Relaxed structures from a DFT study of gaseous SbH2(NCO); name: dihydrido(isocyanato)antimony

They can include metastable forms and fragments. An ion may have rearranged or come apart. Learned potentials proposed many of the starting structures.

The neutral form of SbH2(NCO) (1 C, 2 H, 1 N, 1 O and 1 Sb atoms, singlet), relaxed in ωB97X-D3(BJ):
6
pbc="F F F"
Sb 0.181 -1.213 0.69
H 0.757 -0.491 2.119
H 1.768 -1.406 0.105
O -1.701 1.523 -1.692
C -0.923 1.02 -0.977
N -0.083 0.569 -0.245

The cation of SbH2(NCO) (1 C, 2 H, 1 N, 1 O and 1 Sb atoms, charge +1, doublet), relaxed in ωB97X-D3(BJ):
6
pbc="F F F"
Sb 0.451 -1.124 0.507
H 0.202 -0.616 2.094
H 2.094 -1.33 0.233
O -1.848 1.648 -1.285
C -0.954 1.022 -0.937
N 0.055 0.4 -0.613

The anion of SbH2(NCO) (1 C, 2 H, 1 N, 1 O and 1 Sb atoms, charge -1, doublet), relaxed in ωB97X-D3(BJ):
6
pbc="F F F"
Sb 0.119 -1.488 0.778
H 0.615 -0.595 2.141
H 1.698 -1.538 0.14
O -1.76 1.49 -1.704
C -0.807 1.204 -1.016
N 0.133 0.926 -0.339

The neutral form of SbH(NCO) (1 C, 1 H, 1 N, 1 O and 1 Sb atoms, doublet), relaxed in ωB97X-D3(BJ):
5
pbc="F F F"
Sb 1.164 -0.372 -1.231
H 0.077 -0.329 -2.542
O -0.542 0.401 2.419
C -0.391 0.231 1.272
N -0.308 0.069 0.082

The cation of SbH(NCO) (1 C, 1 H, 1 N, 1 O and 1 Sb atoms, charge +1, singlet), relaxed in ωB97X-D3(BJ):
5
pbc="F F F"
Sb 1.047 -0.615 -1.167
H 0.149 -0.123 -2.524
O -0.572 0.361 2.384
C -0.378 0.235 1.265
N -0.246 0.141 0.042

The anion of SbH(NCO) (1 C, 1 H, 1 N, 1 O and 1 Sb atoms, charge -1, singlet), relaxed in ωB97X-D3(BJ):
5
pbc="F F F"
Sb 1.513 -0.283 -1.097
H 0.511 -0.462 -2.479
O -1.191 0.455 2.247
C -0.658 0.247 1.194
N -0.175 0.042 0.135
